Relaxed surfaces of Cd4SiAs4 (P21)

Miller indices refer to the conventional cell with roughly a = 10.8 Å, b = 11.2 Å, c = 10.9 Å, beta = 89.2°. A slab's termination, or an adsorbate's site, needn't be the most stable one. Unless it was free, the lattice is the bulk crystal's, which may come from another functional.

A (101) slab (48 As, 48 Cd and 12 Si atoms), relaxed in r2SCAN+rVV10 with the first 52 atoms held:
108
Lattice="11.1984 0 0 0 15.2526 0 0 0 30.3895" pbc="T T F"
As 1.076 1.697 11.443
Cd 2.593 11.749 11.443
Cd 2.677 14.897 11.422
Cd 8.455 3.948 11.606
Cd 9.38 14.764 11.84
Si 5.695 1.839 12.254
As 11.008 5.651 12.798
As 0.157 13.228 12.858
As 7.985 1.666 12.97
As 4.43 3.611 13.207
Si 5.764 13.461 13.197
As 4.446 0.14 13.332
Si 5.631 5.617 13.251
Cd 11.008 10.557 13.264
Cd 1.553 7.506 13.405
As 8.486 9.506 13.382
As 4.33 11.661 13.392
Cd 0.499 3.256 13.509
As 4.251 7.472 13.52
Cd 5.865 9.563 13.489
Cd 9.177 7.057 14.255
Cd 1.335 14.535 14.793
Cd 9.687 12.967 14.918
Cd 8.346 3.371 14.959
As 7.013 5.618 15.105
As 7.138 13.373 15.051
As 1.538 1.779 15.338
As 1.414 9.534 15.285
Cd 2.746 11.781 15.43
Cd 4.088 2.185 15.471
Cd 6.935 0.617 15.597
Cd 3.578 8.095 16.134
Cd 0.266 5.589 16.9
As 9.85 7.68 16.87
Cd 6.098 11.896 16.881
As 9.929 3.491 16.997
As 2.887 5.646 17.007
Cd 7.153 7.647 16.985
Cd 5.409 4.595 17.125
Si 0.032 9.535 17.138
As 10.045 15.012 17.057
Si 0.165 1.691 17.193
As 10.029 11.542 17.183
As 2.386 13.487 17.42
As 5.756 1.924 17.531
As 5.409 9.501 17.591
Si 0.096 13.313 18.136
Cd 3.781 0.388 18.55
Cd 2.856 11.204 18.783
Cd 8.192 3.403 18.946
As 6.676 13.455 18.947
Cd 8.276 0.255 18.967
As 6.185 5.493 6.8
As 1.406 1.829 7.327
Cd 8.502 5.349 7.902
Cd 2.247 4.108 8.016
Cd 5.941 7.674 8.055
Cd 3.278 0.784 8.799
As 9.741 11.11 8.831
Cd 5.69 4.444 9.142
As 9.91 15.25 9.16
Si 0.092 1.881 9.316
As 9.957 7.367 9.343
Cd 0.214 13.043 9.296
As 2.861 13.344 9.257
As 10.071 3.92 9.491
Cd 7.414 0.342 9.59
As 2.398 5.924 9.803
Si 10.875 9.417 9.767
Cd 5.117 11.959 9.753
As 5.424 1.93 9.89
As 5.812 9.445 9.853
Si 0.1 5.747 10.42
Cd 3.81 8.059 10.854
Cd 7.97 8.094 11.113
Cd 2.742 3.731 11.229
As 6.699 5.802 11.224
Cd 8.43 11.131 11.168
As 6.964 13.327 11.166
As 1.374 9.418 11.286
As 6.973 5.734 19.103
As 1.365 1.825 19.224
Cd 2.831 4.021 19.221
As 1.099 9.35 19.165
Cd 8.341 11.421 19.16
Cd 2.371 7.058 19.276
Cd 9.409 7.093 19.536
Si 5.699 9.405 19.97
As 0.212 5.707 20.536
As 11.023 13.222 20.5
Cd 10.716 3.193 20.636
Si 5.276 5.736 20.622
As 7.997 9.228 20.587
Cd 1.814 14.81 20.8
As 4.472 11.232 20.899
As 4.358 7.785 21.046
As 8.46 1.808 21.132
Cd 5.814 2.109 21.093
Si 5.691 13.272 21.073
Cd 0.091 10.708 21.248
As 4.31 15.154 21.23
As 4.141 4.042 21.559
Cd 8.877 14.368 21.591
Cd 0.342 7.478 22.335
Cd 7.847 11.044 22.373
Cd 2.903 9.803 22.487
As 7.005 13.324 23.063
As 0.586 9.659 23.59

A (011) slab (48 As, 48 Cd and 12 Si atoms), relaxed in r2SCAN+rVV10 with the first 46 atoms held:
108
Lattice="10.84 0 0 0.1446 15.6094 0 0 0 29.9949" pbc="T T F"
Cd 4.604 12.613 11.449
Cd 4.779 2.331 11.527
Si 0.917 9.882 11.676
As 2.578 11.285 12.711
As 10.746 15.517 12.73
As 0.528 7.803 12.823
Cd 8.753 7.42 12.945
As 6.904 13.097 12.914
As 6.915 1.52 13.015
Si 8.339 3.33 13.065
As 7.216 5.348 13.085
As 7.074 9.421 13.093
Si 8.396 11.317 13.062
Cd 2.52 15.383 13.109
As 3.195 3.607 13.339
Cd 2.844 6.284 13.261
Cd 4.311 9.41 13.282
Cd 0.899 2.466 13.856
Cd 8.43 15.034 14.235
Cd 1.405 12.328 14.774
As 9.68 11.678 14.934
Cd 5.241 1.816 14.991
As 9.6 3.294 15
Cd 10.739 9.266 15.004
Cd 5.459 12.992 15.124
As 4.37 7.547 15.236
As 4.058 15.183 15.176
Cd 5.814 5.335 15.276
Cd 6.67 8.998 15.764
Cd 9.868 5.666 15.951
As 1.594 5.487 16.596
Cd 3.048 3.33 16.671
Cd 9.22 1.601 16.916
As 8.079 14.878 16.909
Si 2.878 7.347 17.011
As 5.576 11.136 16.975
As 5.698 3.431 17.078
As 8.695 7.697 17.054
Cd 8.226 11.54 17.088
As 1.339 1.373 17.196
As 1.439 9.184 17.179
As 1.674 13.209 17.173
Si 2.935 15.144 17.194
Cd 10.375 14.328 18.034
Cd 6.351 1.042 18.238
Si 10.357 8.69 18.487
As 3.811 7.606 7.07
As 4.292 15.467 7.198
Cd 6.018 8.775 7.717
As 7.429 11.434 7.771
Cd 5.581 13.332 7.764
Cd 4.289 5.245 7.979
Cd 6.116 0.992 8.486
As 1.42 13.442 8.731
Cd 9.407 13.167 8.752
Cd 3.078 11.437 8.874
As 1.519 5.546 8.966
As 8.157 7.344 8.976
Cd 9.393 9.706 9.081
Si 2.783 15.359 9.053
As 1.204 1.627 9.176
As 5.714 3.545 9.244
Si 2.726 7.538 9.181
As 8.533 0.049 9.265
As 1.347 9.482 9.37
As 5.64 10.959 9.542
Cd 8.053 4.673 9.721
Cd 10.488 6.767 10.285
Si 10.244 1.093 10.601
Cd 6.484 8.494 10.672
Cd 1.906 3.668 10.829
As 4.115 15.253 11.012
As 9.819 3.376 11.219
Cd 5.351 5.36 11.233
As 4.015 7.597 11.162
Cd 6.977 15.096 11.156
As 9.865 11.253 11.252
Cd 0.707 13.406 11.261
Cd 2.99 11.146 18.277
Cd 6.924 6.213 18.42
Cd 6.102 13.058 18.811
As 4.261 7.146 18.936
Cd 0.562 5.241 18.966
As 4.381 15.056 19.029
As 9.839 3.115 19.105
As 9.838 10.93 19.181
Cd 4.487 4.376 19.376
Si 0.952 1.782 19.467
Cd 5.121 9.492 19.91
Cd 2.548 13.565 20.322
As 10.811 7.412 20.409
Cd 8.71 14.818 20.519
As 0.542 15.314 20.57
As 2.493 3.051 20.736
Si 8.032 10.926 20.656
Cd 4.557 1.499 20.809
As 6.815 5.058 20.812
Cd 1.336 9.638 20.768
As 7.141 1.375 20.888
Si 8.396 3.355 20.978
As 3.316 11.185 21.027
Cd 8.246 7.243 21.082
As 7.138 12.92 21.23
Cd 2.85 6.524 21.255
As 6.954 9.324 21.807
Cd 0.954 4.838 22.33
Cd 10.517 1.444 22.367
As 9.529 3.663 23.067

A (110) slab (48 As, 48 Cd and 12 Si atoms), relaxed in r2SCAN+rVV10 with the first 42 atoms held:
108
Lattice="10.8753 0 0 -0.1442 15.5849 0 0 0 28.7988" pbc="T T F"
As 6.823 2.282 11.51
Cd 2.466 3.95 11.603
As 1.458 6.401 11.616
Cd 2.9 0.298 11.91
Cd 2.575 11.596 11.855
As 1.211 13.79 11.865
Cd 0.184 9.532 11.958
Si 3.419 7.61 12.162
Cd 7.351 7.596 12.756
Cd 0.236 2.344 13.142
As 5.161 6.265 13.14
Cd 5.207 3.541 13.321
Cd 5.363 10.319 13.331
As 9.664 4.502 13.41
As 2.788 9.52 13.481
As 9.51 0.328 13.55
Cd 6.732 0.46 13.594
As 2.864 2.262 13.65
Si 0.195 6.326 13.587
As 9.69 8.178 13.649
As 5.714 13.578 13.635
Si 10.681 14.027 13.682
As 9.418 12.059 13.821
Si 7.456 12.644 15.012
Cd 3.524 13.237 14.978
As 6.627 2.437 15.429
Cd 8.12 4.616 15.5
As 1.51 6.256 15.476
As 6.887 10.393 15.518
As 1.185 14.149 15.53
Cd 4.287 6.304 15.606
Cd 9.499 9.744 15.697
Cd 2.041 3.612 15.881
Cd 2.076 8.905 16.122
Cd 8.944 1.06 16.177
Cd 10.692 12.503 16.94
As 8.087 14.025 16.878
Cd 1.52 0.662 17.029
As 3.896 11.871 17.22
As 10.748 2.74 17.281
As 8.156 6.419 17.406
Si 5.507 10.242 17.4
As 1.256 6.295 6.849
Cd 3.801 6.033 7.076
As 0.804 13.658 7.176
As 6.411 9.722 7.429
As 6.619 2.498 7.461
Si 5.897 4.745 7.879
Cd 7.337 11.978 8.168
Cd 3.11 14.177 8.22
Cd 0.686 0.306 8.427
Cd 1.27 4.269 8.394
Cd 1.762 11.371 8.537
Cd 8.85 3.098 8.645
Cd 8.303 8.556 8.89
As 7.84 5.827 9.013
Cd 1.259 7.777 9.017
As 4 3.806 9.372
As 10.602 9.994 9.449
Si 5.557 2.076 9.549
Si 5.35 9.826 9.53
As 8.118 13.963 9.613
As 4.107 11.809 9.693
Cd 10.651 13.185 9.705
As 4.526 0.03 9.895
As 0.165 2.336 9.871
As 3.917 7.993 9.866
Cd 5.466 5.895 10.404
Cd 8.952 0.668 10.957
Cd 5.8 13.661 10.969
Cd 8.222 4.574 11.307
As 6.916 9.789 11.257
Cd 8.403 11.945 11.415
Si 5.463 2.319 17.436
As 4.115 0.426 17.484
As 4.219 4.298 17.464
As 4.422 8.155 17.51
Cd 10.812 6.075 17.569
As 0.277 10.046 17.723
Cd 5.575 13.855 18.035
Cd 9.065 8.708 18.74
Cd 5.847 6.095 18.848
Cd 8.647 4.227 18.888
As 7.116 2.144 19.049
Cd 8.381 12.45 19.061
Cd 2.16 11.82 19.185
Cd 2.498 3.941 19.441
As 6.762 10.355 19.375
As 1.469 14.416 19.427
Cd 2.743 8.406 19.579
Si 3.626 0.146 19.812
Cd 0.331 1.943 19.791
As 1.265 6.215 19.876
Cd 7.628 0.094 20.688
Cd 5.326 3.287 20.654
Cd 4.797 11.805 20.65
As 5.226 14.38 20.751
Cd 6.913 8.153 20.932
Si 10.149 6.508 21.01
Si 10.6 14.529 20.97
As 3.003 1.992 21.163
Cd 0.216 10.772 21.241
As 2.778 10.275 21.354
As 8.767 4.739 21.495
As 6.447 5.645 21.549
As 9.487 8.606 21.464
As 9.35 12.695 21.463
As 9.905 0.891 21.753

A (010) slab (24 As, 24 Cd and 6 Si atoms), relaxed in r2SCAN+rVV10 with the first 21 atoms held:
54
Lattice="10.84 0 0 0.1446 10.8743 0 0 0 24.8881" pbc="T T F"
As 9.535 6.997 10.288
Cd 10.086 0.194 10.547
As 4.07 1.456 10.64
As 6.93 4.104 10.625
As 1.529 9.671 10.75
Cd 4.167 4.232 10.765
As 0.383 2.784 11.598
Cd 5.888 10.706 11.804
Cd 8.081 8.446 11.888
Cd 8.609 2.605 11.958
Cd 10.595 5.367 12.067
As 5.431 8.084 12.099
Cd 6.526 5.726 12.789
Cd 2.699 2.04 12.993
Cd 1.909 9.475 13.299
As 7.071 1.261 13.542
As 4.225 4.337 13.462
As 1.294 6.87 13.642
As 9.79 9.433 13.658
As 8.551 5.745 14.621
Cd 4.779 8.916 14.621
As 7.082 6.339 7.313
As 3.895 9.395 7.798
As 1.443 1.53 7.893
Cd 9.536 1.548 7.86
As 9.891 4.154 7.886
Cd 4.745 5.613 7.942
Cd 6.47 8.766 8.142
As 2.44 5.153 9.054
Si 8.286 5.377 9.12
As 8.124 10.666 9.051
Si 0.811 3.332 9.25
Si 2.731 0.094 9.257
Cd 6.444 1.762 9.513
Cd 1.167 7.323 9.68
Cd 4.012 8.019 9.973
Si 2.776 5.515 14.898
Si 10.204 7.498 14.93
As 3.044 0.241 15.026
Si 8.395 10.731 15.033
Cd 5.642 2.839 15.073
Cd 0.778 1.322 15.665
Cd 8.669 3.455 15.908
Cd 6.575 6.753 16.017
As 1.619 3.892 16.242
As 6.835 9.438 16.24
Cd 2.077 8.894 16.359
As 3.944 6.856 16.467
As 9.332 1.097 16.735
As 10.48 8.256 17.161
Cd 0.547 5.904 17.336
Cd 6.29 0.788 17.425
Cd 3.893 4.076 17.444
As 6.291 3.325 17.643
